Relaxed structures from a DFT study of H2O adsorbed on Si-terminated MnP-type RhSi(011) (axes b < a < c)

They can include metastable forms and reference structures, such as a clean host or a free molecule. Learned potentials proposed many of the starting structures, and made any amorphous part.

A slab (H2ORh48Si48), relaxed in rev-vdW-DF2 with the first 48 atoms held:
99
Lattice="13.2151 0 0 -5.5688 11.9845 0 0 0 22.5" pbc="T T F"
Si 12.645 1.027 6
Si 5.431 1.414 6
Si 7.949 4.023 6
Si 0.735 4.41 6
Si 3.253 7.019 6
Si 9.255 7.406 6
Si -1.443 10.016 6
Si 4.559 10.403 6
Rh 10.353 0.718 6.726
Rh 1.421 2.201 6.726
Rh 5.657 3.714 6.726
Rh 9.94 5.197 6.726
Rh 0.961 6.71 6.726
Rh 5.244 8.194 6.726
Rh -3.735 9.707 6.726
Rh 0.548 11.19 6.726
Rh 3.475 0.243 6.992
Rh 7.711 1.756 6.992
Rh -1.221 3.239 6.992
Rh 3.015 4.752 6.992
Rh 7.298 6.235 6.992
Rh -1.681 7.748 6.992
Rh 2.602 9.231 6.992
Rh 6.838 10.744 6.992
Si 3.701 2.543 7.718
Si 9.702 2.93 7.718
Si -0.995 5.539 7.718
Si 5.006 5.926 7.718
Si 7.524 8.535 7.718
Si 0.31 8.922 7.718
Si 2.828 11.531 7.718
Si -4.386 11.918 7.718
Si 0.161 2.173 8.795
Si 6.162 2.559 8.795
Si 8.68 5.169 8.795
Si 1.466 5.556 8.795
Si 3.984 8.165 8.795
Si -3.23 8.552 8.795
Si -0.712 11.161 8.795
Si 5.289 11.548 8.795
Rh 6.848 0.35 9.521
Rh 11.084 1.863 9.521
Rh 2.152 3.346 9.521
Rh 6.388 4.859 9.521
Rh -2.544 6.343 9.521
Rh 1.692 7.856 9.521
Rh 5.975 9.339 9.521
Rh -3.004 10.852 9.521
Rh 4.224 1.396 9.73
Rh 8.442 2.921 9.734
Rh -0.473 4.392 9.732
Rh 3.744 5.918 9.729
Rh 8.047 7.388 9.72
Rh -0.95 8.912 9.732
Rh 3.352 10.385 9.731
Rh 7.569 11.908 9.732
Si 9.122 0.711 10.486
Si 1.93 1.083 10.487
Si 4.424 3.713 10.468
Si 10.448 4.081 10.484
Si -0.267 6.701 10.484
Si 5.753 7.077 10.476
Si 8.252 9.695 10.483
Si 1.059 10.071 10.481
Si 5.622 0.459 11.662
Si 11.712 0.798 11.665
Si 0.927 3.465 11.667
Si 7.003 3.806 11.676
Si 9.448 6.464 11.66
Si 2.319 6.785 11.668
Si 4.751 9.454 11.67
Si -2.377 9.789 11.667
Rh 7.155 6.175 12.239
Rh 3.319 0.172 12.269
Rh 7.709 1.59 12.279
Rh -1.378 3.171 12.261
Rh 3.023 4.572 12.267
Rh -1.675 7.578 12.269
Rh 2.451 9.158 12.26
Rh 6.84 10.569 12.267
Rh 0.721 1.175 12.506
Rh 5.013 2.631 12.464
Rh 9.237 4.17 12.514
Rh 0.324 5.64 12.504
Rh 4.543 7.149 12.494
Rh 8.845 8.638 12.503
Rh -0.148 10.157 12.504
Rh 4.147 11.634 12.503
Si 9.941 1.958 13.04
Si -1.981 5.346 13.046
Si 0.554 7.945 13.044
Si 6.541 8.325 13.049
Si -4.147 10.942 13.043
Si 1.846 11.336 13.043
Si 2.721 2.352 13.056
Si 5.248 4.944 13.092
H 6.771 5.152 14.939
O 5.885 4.713 14.987
H 6.058 3.749 15.089

A slab (H2ORh48Si48), relaxed in rev-vdW-DF2 with the first 48 atoms held:
99
Lattice="13.2151 0 0 -5.5688 11.9845 0 0 0 22.5" pbc="T T F"
Si 12.645 1.027 6
Si 5.431 1.414 6
Si 7.949 4.023 6
Si 0.735 4.41 6
Si 3.253 7.019 6
Si 9.255 7.406 6
Si -1.443 10.016 6
Si 4.559 10.403 6
Rh 10.353 0.718 6.726
Rh 1.421 2.201 6.726
Rh 5.657 3.714 6.726
Rh 9.94 5.197 6.726
Rh 0.961 6.71 6.726
Rh 5.244 8.194 6.726
Rh -3.735 9.707 6.726
Rh 0.548 11.19 6.726
Rh 3.475 0.243 6.992
Rh 7.711 1.756 6.992
Rh -1.221 3.239 6.992
Rh 3.015 4.752 6.992
Rh 7.298 6.235 6.992
Rh -1.681 7.748 6.992
Rh 2.602 9.231 6.992
Rh 6.838 10.744 6.992
Si 3.701 2.543 7.718
Si 9.702 2.93 7.718
Si -0.995 5.539 7.718
Si 5.006 5.926 7.718
Si 7.524 8.535 7.718
Si 0.31 8.922 7.718
Si 2.828 11.531 7.718
Si -4.386 11.918 7.718
Si 0.161 2.173 8.795
Si 6.162 2.559 8.795
Si 8.68 5.169 8.795
Si 1.466 5.556 8.795
Si 3.984 8.165 8.795
Si -3.23 8.552 8.795
Si -0.712 11.161 8.795
Si 5.289 11.548 8.795
Rh 6.848 0.35 9.521
Rh 11.084 1.863 9.521
Rh 2.152 3.346 9.521
Rh 6.388 4.859 9.521
Rh -2.544 6.343 9.521
Rh 1.692 7.856 9.521
Rh 5.975 9.339 9.521
Rh -3.004 10.852 9.521
Rh 4.226 1.395 9.729
Rh 8.442 2.922 9.731
Rh -0.472 4.392 9.734
Rh 3.745 5.917 9.72
Rh 8.046 7.388 9.732
Rh -0.951 8.912 9.732
Rh 3.35 10.384 9.732
Rh 7.569 11.909 9.731
Si 9.123 0.71 10.481
Si 1.939 1.083 10.469
Si 4.43 3.706 10.476
Si 10.452 4.078 10.486
Si -0.265 6.7 10.483
Si 5.751 7.075 10.483
Si 8.252 9.698 10.487
Si 1.057 10.072 10.484
Si 5.612 0.468 11.668
Si 11.699 0.797 11.662
Si 0.937 3.46 11.676
Si 7.007 3.798 11.67
Si 9.439 6.463 11.665
Si 2.317 6.797 11.66
Si 4.747 9.46 11.666
Si -2.381 9.791 11.667
Rh 3.021 4.597 12.239
Rh 3.309 0.174 12.265
Rh 7.708 1.587 12.26
Rh -1.371 3.167 12.278
Rh 7.138 6.163 12.267
Rh -1.677 7.577 12.261
Rh 2.446 9.164 12.269
Rh 6.84 10.573 12.269
Rh 0.71 1.161 12.465
Rh 5.006 2.638 12.494
Rh 9.239 4.169 12.503
Rh 0.326 5.639 12.514
Rh 4.543 7.167 12.503
Rh 8.844 8.639 12.506
Rh -0.155 10.161 12.503
Rh 4.141 11.636 12.504
Si 9.938 1.957 13.043
Si 5.23 4.945 13.049
Si -1.977 5.346 13.04
Si 0.55 7.946 13.046
Si 6.538 8.341 13.043
Si 1.84 11.34 13.044
Si 2.709 2.348 13.093
Si -4.146 10.949 13.056
O 2.231 2.825 14.991
H 2.264 3.813 14.958
H 1.281 2.583 15.09

A slab (H2ORh48Si48), relaxed in rev-vdW-DF2 with the first 48 atoms held:
99
Lattice="13.2151 0 0 -5.5688 11.9845 0 0 0 22.5" pbc="T T F"
Si 12.645 1.027 6
Si 5.431 1.414 6
Si 7.949 4.023 6
Si 0.735 4.41 6
Si 3.253 7.019 6
Si 9.255 7.406 6
Si -1.443 10.016 6
Si 4.559 10.403 6
Rh 10.353 0.718 6.726
Rh 1.421 2.201 6.726
Rh 5.657 3.714 6.726
Rh 9.94 5.197 6.726
Rh 0.961 6.71 6.726
Rh 5.244 8.194 6.726
Rh -3.735 9.707 6.726
Rh 0.548 11.19 6.726
Rh 3.475 0.243 6.992
Rh 7.711 1.756 6.992
Rh -1.221 3.239 6.992
Rh 3.015 4.752 6.992
Rh 7.298 6.235 6.992
Rh -1.681 7.748 6.992
Rh 2.602 9.231 6.992
Rh 6.838 10.744 6.992
Si 3.701 2.543 7.718
Si 9.702 2.93 7.718
Si -0.995 5.539 7.718
Si 5.006 5.926 7.718
Si 7.524 8.535 7.718
Si 0.31 8.922 7.718
Si 2.828 11.531 7.718
Si -4.386 11.918 7.718
Si 0.161 2.173 8.795
Si 6.162 2.559 8.795
Si 8.68 5.169 8.795
Si 1.466 5.556 8.795
Si 3.984 8.165 8.795
Si -3.23 8.552 8.795
Si -0.712 11.161 8.795
Si 5.289 11.548 8.795
Rh 6.848 0.35 9.521
Rh 11.084 1.863 9.521
Rh 2.152 3.346 9.521
Rh 6.388 4.859 9.521
Rh -2.544 6.343 9.521
Rh 1.692 7.856 9.521
Rh 5.975 9.339 9.521
Rh -3.004 10.852 9.521
Rh 4.226 1.397 9.732
Rh 8.441 2.92 9.731
Rh -0.472 4.392 9.731
Rh 3.745 5.918 9.725
Rh 8.046 7.388 9.732
Rh -0.95 8.912 9.732
Rh 3.35 10.384 9.731
Rh 7.569 11.908 9.73
Si 9.124 0.709 10.483
Si 1.935 1.083 10.473
Si 4.425 3.712 10.472
Si 10.451 4.08 10.482
Si -0.265 6.699 10.485
Si 5.753 7.076 10.484
Si 8.253 9.697 10.486
Si 1.058 10.071 10.482
Si 5.618 0.463 11.667
Si 11.705 0.797 11.661
Si 0.936 3.463 11.679
Si 7.014 3.801 11.668
Si 9.442 6.464 11.665
Si 2.32 6.793 11.662
Si 4.749 9.459 11.666
Si -2.38 9.788 11.666
Rh 3.315 0.172 12.266
Rh 7.712 1.587 12.265
Rh -1.373 3.169 12.263
Rh 3.027 4.587 12.253
Rh 7.142 6.164 12.269
Rh -1.676 7.577 12.265
Rh 2.448 9.163 12.267
Rh 6.844 10.574 12.267
Rh 0.718 1.165 12.473
Rh 5.015 2.633 12.476
Rh 9.242 4.17 12.503
Rh 0.327 5.641 12.51
Rh 4.546 7.167 12.502
Rh 8.845 8.638 12.505
Rh -0.152 10.16 12.504
Rh 4.146 11.636 12.506
Si 9.942 1.958 13.04
Si 5.239 4.942 13.05
Si -1.976 5.346 13.041
Si 0.553 7.946 13.043
Si 6.541 8.341 13.044
Si 1.845 11.338 13.044
Si 2.715 2.349 13.078
Si -4.141 10.947 13.056
O 2.634 2.455 15.089
H 2.798 1.554 15.443
H 3.374 3.031 15.381

A slab (H2ORh48Si48), relaxed in rev-vdW-DF2 with the first 48 atoms held:
99
Lattice="13.2151 0 0 -5.5688 11.9845 0 0 0 22.5" pbc="T T F"
Si 12.645 1.027 6
Si 5.431 1.414 6
Si 7.949 4.023 6
Si 0.735 4.41 6
Si 3.253 7.019 6
Si 9.255 7.406 6
Si -1.443 10.016 6
Si 4.559 10.403 6
Rh 10.353 0.718 6.726
Rh 1.421 2.201 6.726
Rh 5.657 3.714 6.726
Rh 9.94 5.197 6.726
Rh 0.961 6.71 6.726
Rh 5.244 8.194 6.726
Rh -3.735 9.707 6.726
Rh 0.548 11.19 6.726
Rh 3.475 0.243 6.992
Rh 7.711 1.756 6.992
Rh -1.221 3.239 6.992
Rh 3.015 4.752 6.992
Rh 7.298 6.235 6.992
Rh -1.681 7.748 6.992
Rh 2.602 9.231 6.992
Rh 6.838 10.744 6.992
Si 3.701 2.543 7.718
Si 9.702 2.93 7.718
Si -0.995 5.539 7.718
Si 5.006 5.926 7.718
Si 7.524 8.535 7.718
Si 0.31 8.922 7.718
Si 2.828 11.531 7.718
Si -4.386 11.918 7.718
Si 0.161 2.173 8.795
Si 6.162 2.559 8.795
Si 8.68 5.169 8.795
Si 1.466 5.556 8.795
Si 3.984 8.165 8.795
Si -3.23 8.552 8.795
Si -0.712 11.161 8.795
Si 5.289 11.548 8.795
Rh 6.848 0.35 9.521
Rh 11.084 1.863 9.521
Rh 2.152 3.346 9.521
Rh 6.388 4.859 9.521
Rh -2.544 6.343 9.521
Rh 1.692 7.856 9.521
Rh 5.975 9.339 9.521
Rh -3.004 10.852 9.521
Rh 4.223 1.395 9.73
Rh 8.441 2.921 9.731
Rh -0.473 4.392 9.732
Rh 3.745 5.919 9.732
Rh 8.049 7.388 9.725
Rh -0.95 8.912 9.731
Rh 3.351 10.384 9.731
Rh 7.569 11.908 9.732
Si 9.125 0.71 10.482
Si 1.93 1.084 10.486
Si 4.426 3.709 10.473
Si 10.447 4.081 10.485
Si -0.269 6.702 10.483
Si 5.762 7.075 10.472
Si 8.252 9.697 10.484
Si 1.058 10.071 10.483
Si 5.619 0.464 11.661
Si 11.711 0.8 11.665
Si 0.924 3.465 11.666
Si 7.006 3.806 11.679
Si 9.442 6.465 11.662
Si 2.312 6.788 11.667
Si 4.751 9.46 11.669
Si -2.378 9.791 11.666
Rh 3.318 0.176 12.267
Rh 7.712 1.589 12.263
Rh -1.378 3.171 12.265
Rh 3.018 4.577 12.266
Rh 7.144 6.176 12.253
Rh -1.677 7.58 12.268
Rh 2.449 9.161 12.265
Rh 6.84 10.572 12.268
Rh 0.72 1.175 12.505
Rh 5.014 2.64 12.473
Rh 9.237 4.171 12.51
Rh 0.323 5.641 12.504
Rh 4.535 7.156 12.476
Rh 8.843 8.64 12.502
Rh -0.15 10.162 12.506
Rh 4.147 11.637 12.503
Si 9.94 1.958 13.041
Si -1.982 5.348 13.043
Si 0.549 7.949 13.044
Si -4.147 10.945 13.044
Si 1.846 11.34 13.04
Si 2.717 2.356 13.056
Si 5.246 4.95 13.078
Si 6.534 8.332 13.05
O 5.388 4.927 15.089
H 5.637 5.835 15.37
H 4.497 4.733 15.453

A slab (H2ORh48Si48), relaxed in rev-vdW-DF2 with the first 48 atoms held:
99
Lattice="13.2151 0 0 -5.5688 11.9845 0 0 0 22.5" pbc="T T F"
Si 12.645 1.027 6
Si 5.431 1.414 6
Si 7.949 4.023 6
Si 0.735 4.41 6
Si 3.253 7.019 6
Si 9.255 7.406 6
Si -1.443 10.016 6
Si 4.559 10.403 6
Rh 10.353 0.718 6.726
Rh 1.421 2.201 6.726
Rh 5.657 3.714 6.726
Rh 9.94 5.197 6.726
Rh 0.961 6.71 6.726
Rh 5.244 8.194 6.726
Rh -3.735 9.707 6.726
Rh 0.548 11.19 6.726
Rh 3.475 0.243 6.992
Rh 7.711 1.756 6.992
Rh -1.221 3.239 6.992
Rh 3.015 4.752 6.992
Rh 7.298 6.235 6.992
Rh -1.681 7.748 6.992
Rh 2.602 9.231 6.992
Rh 6.838 10.744 6.992
Si 3.701 2.543 7.718
Si 9.702 2.93 7.718
Si -0.995 5.539 7.718
Si 5.006 5.926 7.718
Si 7.524 8.535 7.718
Si 0.31 8.922 7.718
Si 2.828 11.531 7.718
Si -4.386 11.918 7.718
Si 0.161 2.173 8.795
Si 6.162 2.559 8.795
Si 8.68 5.169 8.795
Si 1.466 5.556 8.795
Si 3.984 8.165 8.795
Si -3.23 8.552 8.795
Si -0.712 11.161 8.795
Si 5.289 11.548 8.795
Rh 6.848 0.35 9.521
Rh 11.084 1.863 9.521
Rh 2.152 3.346 9.521
Rh 6.388 4.859 9.521
Rh -2.544 6.343 9.521
Rh 1.692 7.856 9.521
Rh 5.975 9.339 9.521
Rh -3.004 10.852 9.521
Rh 4.223 1.396 9.731
Rh 8.443 2.92 9.732
Rh -0.473 4.391 9.73
Rh 3.747 5.913 9.73
Rh 8.047 7.389 9.733
Rh -0.953 8.906 9.726
Rh 3.344 10.383 9.735
Rh 7.569 11.907 9.729
Si 9.125 0.707 10.481
Si 1.928 1.088 10.478
Si 4.432 3.704 10.483
Si 10.449 4.081 10.484
Si -0.261 6.699 10.479
Si 5.753 7.075 10.485
Si 8.256 9.695 10.48
Si 1.033 10.075 10.524
Si -2.359 9.792 11.647
Si 5.63 0.465 11.661
Si 11.716 0.806 11.66
Si 0.93 3.471 11.662
Si 7.021 3.799 11.664
Si 9.45 6.466 11.664
Si 2.33 6.796 11.657
Si 4.748 9.459 11.661
Rh 3.323 0.178 12.263
Rh 7.722 1.586 12.269
Rh -1.371 3.176 12.267
Rh 3.028 4.585 12.267
Rh 7.151 6.17 12.267
Rh -1.667 7.582 12.262
Rh 2.453 9.167 12.281
Rh 6.849 10.575 12.257
Rh 0.725 1.18 12.502
Rh 5.027 2.644 12.503
Rh 9.247 4.175 12.508
Rh 0.331 5.643 12.502
Rh 4.552 7.167 12.51
Rh 8.859 8.644 12.508
Rh 4.161 11.638 12.501
Rh -0.145 10.177 12.586
Si 9.95 1.961 13.042
Si 2.723 2.356 13.043
Si 5.255 4.953 13.044
Si -1.97 5.352 13.049
Si 0.572 7.94 13.041
Si 6.55 8.347 13.041
Si -4.145 10.951 13.026
Si 1.873 11.343 13.056
H -1.727 9.492 14.834
H -1.565 11.027 14.82
O -1.062 10.199 14.964
